Relaxed surfaces of In2Ge2O7 (C2/m)

Miller indices refer to the conventional cell with roughly a = 10.7 Å, b = 8.8 Å, c = 9.9 Å, beta = 142.3°. A slab's termination, or an adsorbate's site, needn't be the most stable one. Unless it was free, the lattice is the bulk crystal's, which may come from another functional.

A (110) slab (8 Ge, 8 In and 28 O atoms), relaxed in r2SCAN with the first 16 atoms held:
44
Lattice="6.9272 0 0 -0.9008 7.8307 0 0 0 24.0069" pbc="T T F"
Ge 1.285 3.178 10.626
Ge 4.274 7.01 10.582
In 4.746 2.582 10.995
In 0.827 6.501 10.99
O -0.064 2.42 11.447
O 2.794 3.215 11.532
O 5.775 7.107 11.481
O 2.932 6.486 11.59
O 0.897 4.843 12.417
O 1.936 0.283 12.475
O 4.98 4.221 12.526
O 4.793 1.078 12.56
In -0.017 0.916 13.012
In 3.002 4.827 13.017
Ge 3.444 0.32 13.381
Ge -0.446 4.319 13.425
O 3.067 0.986 7.111
O 6.059 4.919 7.096
O 2.994 4.9 7.3
O 0.008 1.013 7.366
In 1.03 5.264 7.845
In 4.958 1.313 7.87
Ge 4.58 4.744 8.04
Ge 1.604 0.897 8.098
O 4.791 3.182 8.889
O 0.873 7.133 8.908
O 1.793 2.157 9.294
O 4.696 5.931 9.314
O 0.849 4.674 9.836
O 4.727 0.707 9.858
O 0.003 2.791 14.149
O 2.98 6.654 14.171
O 2.936 1.34 14.713
O 6.06 5.397 14.693
O 6.866 0.316 15.117
O 2.956 4.196 15.099
Ge 3.126 2.601 15.909
Ge -0.752 6.585 15.967
In -0.229 2.185 16.137
In 2.798 6.064 16.162
O 4.721 2.484 16.641
O 0.834 6.429 16.707
O 1.663 2.512 16.896
O 4.696 6.409 16.91

A (001) slab (16 Ge, 16 In and 56 O atoms), relaxed in r2SCAN with the first 34 atoms held:
88
Lattice="6.9272 0 0 2.594 13.6094 0 0 0 26.4159" pbc="T T F"
O 3.095 2.561 11.249
O 4.392 9.365 11.249
Ge 1.752 1.45 11.486
Ge 3.049 8.254 11.486
In 5.199 2.088 11.619
In 3.025 4.716 11.619
In 6.496 8.893 11.619
In 4.322 11.521 11.619
Ge 6.472 5.355 11.751
Ge 7.769 12.16 11.751
O 5.13 4.244 11.989
O 6.427 11.049 11.989
O 4.837 0.143 12.399
O 1.046 4.724 12.399
O 6.134 6.948 12.399
O 2.343 11.529 12.399
O 1.702 1.408 13.208
O 2.999 8.213 13.208
O 5.122 2.314 13.808
O 3.233 4.598 13.808
O 6.419 9.119 13.808
O 4.53 11.403 13.808
Ge 4.742 3.923 14.413
Ge 6.039 10.728 14.413
O 6.09 5.039 14.475
O 7.387 11.844 14.475
In 4.746 0.398 14.638
In 1.28 4.588 14.638
In 6.043 7.203 14.638
In 2.577 11.392 14.638
O 8.161 6.752 14.801
O 9.458 13.557 14.801
Ge 1.285 1.063 14.863
Ge 2.582 7.868 14.863
O 5.039 10.907 7.231
O 7.204 4.015 7.846
O 5.326 6.232 7.816
O 8.488 10.922 7.809
O 6.719 13.366 7.869
O 0.082 0.037 8.047
O 1.342 6.82 8.106
In 4.76 12.824 8.254
Ge 6.876 5.648 8.363
Ge 8.161 12.532 8.357
O 2.18 1.74 8.526
O 3.433 8.636 8.539
In 6.993 2.119 8.611
In 3.468 6.494 8.632
In 8.215 9.062 8.617
Ge 4.738 9.893 8.599
Ge 3.356 2.75 9.231
O 6.21 9.116 9.306
O 4.998 2.257 9.428
O 3.1 4.459 9.399
O 4.153 11.28 9.577
O 6.872 5.678 10.12
O 8.149 12.553 10.119
O 7.212 2.152 10.819
O 3.372 6.654 10.821
O 8.455 8.815 10.807
O 4.711 13.515 10.824
O 2.795 0.447 15.509
O 0.905 2.657 15.5
O 4.035 7.12 15.5
O 2.168 9.399 15.557
O 4.228 3.511 16.029
O 5.527 10.228 16.012
O 2.833 11.698 16.65
O 6.278 7.048 16.83
O 5.089 0.219 16.945
O 1.268 4.861 16.858
Ge 7.888 6.536 17.098
In 3.072 0.233 17.647
In 0.875 2.809 17.648
O 0.907 0.665 17.711
In 4.276 7.175 17.662
Ge 9.125 13.021 17.671
Ge 4.36 3.632 17.783
O 2.15 7.546 17.75
Ge 5.668 10.347 17.768
In 2.165 10.077 17.884
O 2.986 2.467 18.158
O 4.239 9.248 18.185
O 7.127 9.537 18.236
O 4.048 5.258 18.333
O 5.915 3.093 18.355
O 5.393 11.954 18.353
O 8.806 11.962 18.993

A (10-1) slab (12 Ge, 12 In and 42 O atoms), relaxed in r2SCAN with the first 26 atoms held:
66
Lattice="6.6779 0 0 0 8.832 0 0 0 28.8172" pbc="T T F"
In 1.221 1.697 11.996
In 4.56 2.71 11.996
In 4.56 6.122 11.996
In 1.221 7.135 11.996
O 5.914 1.443 13.037
O 2.617 2.934 13.007
O 2.617 5.898 13.007
O 5.914 7.389 13.037
O 1.647 0 13.28
O 4.789 4.416 13.348
Ge 2.382 4.416 13.928
Ge 5.651 0 13.995
O 0.655 4.416 14.145
O 4.067 0 14.672
Ge 5.748 4.416 14.822
Ge 2.339 0 14.889
O 6.61 0 15.469
O 3.074 4.416 15.537
O 2.104 1.482 15.81
O 5.486 2.973 15.781
O 5.486 5.859 15.781
O 2.104 7.35 15.81
In 0.162 1.706 16.821
In 3.501 2.719 16.821
In 3.501 6.113 16.821
In 0.162 7.126 16.821
O 0.431 1.343 8.131
O 3.776 3.092 8.116
O 3.838 6.36 8.329
O 0.494 6.89 8.345
O 2.404 8.821 8.536
O 5.752 4.424 8.556
In 2.115 2.217 8.975
In 5.443 2.205 8.997
O 1.85 4.431 9.036
Ge 3.857 4.728 8.961
Ge 0.519 8.529 8.959
O 5.187 8.825 9.014
Ge 3.701 7.876 9.241
Ge 0.361 5.377 9.26
O 3.088 1.748 10.731
O 4.06 4.51 10.693
O 0.713 8.742 10.694
O 6.409 2.663 10.769
O 6.653 5.843 10.91
O 3.325 7.413 10.889
O 1.397 5.835 17.928
O 4.746 7.405 17.907
O 4.991 1.753 18.048
O 1.633 2.668 18.086
O 4.008 4.506 18.123
O 0.661 8.738 18.124
Ge 1.021 5.372 19.576
Ge 4.361 7.871 19.557
In 2.607 2.199 19.842
In 5.957 2.211 19.82
O 6.212 4.423 19.803
O 2.872 8.817 19.782
Ge 4.203 4.719 19.858
Ge 0.865 8.52 19.856
O 2.317 4.427 20.281
O 5.647 8.824 20.262
O 4.228 6.358 20.472
O 0.884 6.888 20.489
O 0.946 1.324 20.701
O 4.29 3.073 20.686

A (31-2) slab (16 Ge, 16 In and 56 O atoms), relaxed in r2SCAN with the first 40 atoms held:
88
Lattice="7.8823 0 0 -1.222 11.0048 0 0 0 26.6268" pbc="T T F"
O 7.192 1.903 10.981
In 0.912 3.49 11.042
O 6.601 7.465 10.965
In 0.296 8.998 11.039
Ge 4.341 3.872 11.202
Ge 3.65 9.323 11.221
O 2.799 4.699 11.292
O 2.125 10.201 11.28
O 5.639 4.978 11.448
O 4.747 10.493 11.898
Ge 7.267 0.594 12.144
O 0.379 5.27 12.066
Ge 6.736 6.148 12.125
O -0.295 10.771 12.054
In 2.814 0.976 12.303
In 2.208 6.473 12.306
O 4.416 2.563 12.364
O 3.786 8.006 12.381
O 1.314 2.431 12.895
O 0.552 7.797 12.851
O 6.138 6.501 13.732
O 6.9 1.135 13.776
O 3.666 0.926 14.246
In 5.244 2.459 14.32
O 3.036 6.369 14.263
In 4.638 7.956 14.323
Ge 0.716 2.784 14.502
Ge 0.185 8.338 14.483
O 7.073 3.662 14.561
O 6.525 9.165 14.573
O 1.483 9.444 14.729
O 1.813 3.954 15.179
O 4.653 4.233 15.335
O 4.105 9.736 15.347
Ge 3.111 5.06 15.425
Ge 2.58 10.614 15.406
In 6.54 5.442 15.585
O 0.26 7.029 15.645
In 5.934 10.939 15.588
O 0.851 1.467 15.662
O 6.296 3.697 7.251
O 5.461 9.358 7.274
O 0.828 6.049 7.62
O 2.012 8.537 7.586
O 2.573 3.283 7.68
O 3.429 0.594 7.867
In 4.254 4.482 7.925
In 3.404 9.989 7.895
O 0.639 1.115 8.037
Ge -0.498 4.979 7.959
O 5.994 6.009 8.151
Ge 6.389 10.59 8.196
Ge 2.347 1.751 8.492
O 3.531 6.297 8.524
Ge 1.983 7.094 8.543
O 6.105 0.37 8.72
In 6.525 2.329 8.992
In 5.711 7.783 9.011
O -0.721 9.428 9.249
O -0.015 3.946 9.283
O 4.717 3.266 9.598
O 4.046 8.843 9.624
O 2.241 1.951 10.274
O 1.596 7.427 10.267
O 5.856 1.505 16.36
O 5.211 6.981 16.353
O 3.406 0.089 17.003
O 2.735 5.666 17.029
O -0.416 4.986 17.344
O -0.932 10.509 17.378
In 1.741 1.149 17.615
In 0.927 6.603 17.635
O 1.347 8.562 17.906
Ge 5.469 1.838 18.084
O 3.921 2.635 18.103
Ge 5.105 7.181 18.135
Ge -0.159 9.347 18.431
O 1.458 2.923 18.476
O 6.813 7.817 18.59
Ge 0.068 3.953 18.668
In 3.198 4.45 18.702
In 2.826 9.948 18.732
O 4.023 8.338 18.76
O 4.879 5.649 18.947
O 5.44 0.395 19.041
O 6.624 2.884 19.007
O 1.156 5.235 19.375
O 0.769 10.579 19.353

A (53-4) slab (24 Ge, 24 In and 84 O atoms), relaxed in r2SCAN with the first 44 atoms held:
132
Lattice="7.8823 0 0 -1.6523 20.9891 0 0 0 23.5549" pbc="T T F"
O 7.073 4.894 10.633
O 0.26 8.432 10.611
O 2.369 15.394 10.645
O 3.355 18.875 10.645
O 6.9 2.249 10.678
O 1.981 12.6 10.679
O 5.209 15.707 10.705
In 5.244 3.677 10.781
In 0.482 14.166 10.786
Ge 3.911 14.58 10.818
Ge 0.716 4.042 10.852
Ge 3.111 6.492 11.017
In 6.54 6.906 11.049
Ge 6.306 17.03 10.983
O 1.813 5.365 11.129
In 1.777 17.395 11.054
O 3.666 2.197 11.189
O 4.653 5.678 11.19
O 5.04 8.472 11.156
O 6.762 12.641 11.224
O -0.051 16.178 11.201
O 0.122 18.823 11.157
O 3.986 13.7 12.331
O 0.851 3.154 12.366
O 2.743 7.517 12.398
O 2.917 10.162 12.354
O 5.707 17.868 12.399
O 6.095 20.662 12.365
O 1.053 20.975 12.426
In 1.088 8.945 12.501
In 4.208 19.435 12.506
Ge -0.245 19.848 12.538
Ge 4.442 9.31 12.572
Ge 3.802 1.309 12.703
Ge 6.837 11.76 12.737
In 7.156 1.674 12.774
O 5.539 10.633 12.85
In 2.384 12.174 12.769
O 5.327 0.457 12.921
O 5.5 3.102 12.877
O -0.49 7.465 12.91
O 0.496 10.946 12.91
O 0.884 13.74 12.876
O 2.606 17.909 12.944
O 4.663 5.008 6.807
O -0.059 15.461 6.838
O 7.225 5.635 6.956
O 2.487 16.17 6.951
O 2.41 2.69 7.11
O 4.443 7.695 7.123
O 5.544 13.162 7.126
O -0.328 18.159 7.108
Ge 5.701 6.329 7.441
Ge 0.943 16.824 7.434
In 0.398 3.902 7.529
In 3.498 14.391 7.514
O 5.202 15.701 7.543
Ge 3.432 4.039 7.552
O 2.087 5.232 7.615
In 2.39 7.249 7.619
Ge 6.558 14.515 7.553
In 5.494 17.71 7.61
O 0.663 8.271 7.656
O 2.271 12.782 7.749
O 3.89 18.923 7.665
O 7.059 2.278 7.769
O 6.621 10.112 8.863
O 1.808 20.578 8.884
O 4.196 3.336 8.968
O 6.035 7.111 8.994
Ge 0.297 9.271 9.041
O -0.597 13.834 9
O 1.289 17.614 8.982
In 4.787 8.899 9.068
O 1.608 10.387 9.101
In 0.008 19.377 9.064
Ge 3.387 19.772 9.1
O 0.987 0.436 9.231
Ge 7.313 1.33 9.204
In 2.8 1.653 9.242
Ge 2.583 11.833 9.185
In 5.92 12.149 9.242
O 4.152 10.939 9.255
O 6.133 0.076 9.434
O 1.232 3.192 9.436
O 4.215 13.571 9.433
O 6.165 18.062 9.544
O 3.072 7.513 9.573
O 4.582 8.278 14.011
O -0.207 18.827 13.982
O 3.286 2.159 14.119
O 6.268 5.275 14.121
O 6.532 12.769 14.122
In 1.718 3.698 14.313
O 3.531 4.915 14.324
In 4.828 14.191 14.313
O 6.596 15.401 14.3
Ge 5.087 4.021 14.351
Ge 0.282 14.507 14.37
Ge 7.361 6.568 14.454
In 2.858 6.964 14.491
O 1.258 15.953 14.454
Ge 2.568 17.069 14.514
In 5.961 17.441 14.487
O 0.322 2.015 14.587
O 1.576 8.726 14.572
O 3.462 12.506 14.554
O 4.712 19.23 14.561
O 1.057 5.762 14.671
O 4.126 16.228 14.692
O 5.341 3.073 15.786
O 0.594 13.558 15.806
O 2.43 0.119 15.94
O 6.858 7.417 15.89
In 5.254 8.63 15.945
O 2.202 18.069 15.899
In 0.475 19.091 15.936
Ge 1.086 1.312 16.003
In 4.12 1.449 16.026
O 5.546 10.639 16.011
Ge 4.189 11.825 16.002
In -0.633 11.949 16.041
Ge 1.922 9.516 16.121
Ge 5.046 20.011 16.114
O 2.108 2.661 16.445
O 3.194 8.181 16.447
O 5.203 13.178 16.429
O 6.304 18.645 16.432
O 0.378 10.17 16.604
O 3.523 20.706 16.599
O 7.737 0.343 16.748
O 2.924 10.879 16.717
